Relaxed surfaces of Al (Fm-3m)

Miller indices refer to the conventional cell with roughly a = 4.0 Å. A slab's termination, or an adsorbate's site, needn't be the most stable one. Unless it was free, the lattice is the bulk crystal's, which may come from another functional.

A (110) slab (Al11), relaxed in r2SCAN:
11
Lattice="2.8233 0 0 0 3.9927 0 0 0 28.0365" pbc="T T F"
Al 0 0 7.059
Al 1.412 1.996 8.368
Al 0 0 9.818
Al 1.412 1.996 11.198
Al 0 0 12.614
Al 1.412 1.996 14.018
Al 0 0 15.423
Al 1.412 1.996 16.838
Al 0 0 18.219
Al 1.412 1.996 19.668
Al 0 0 20.977
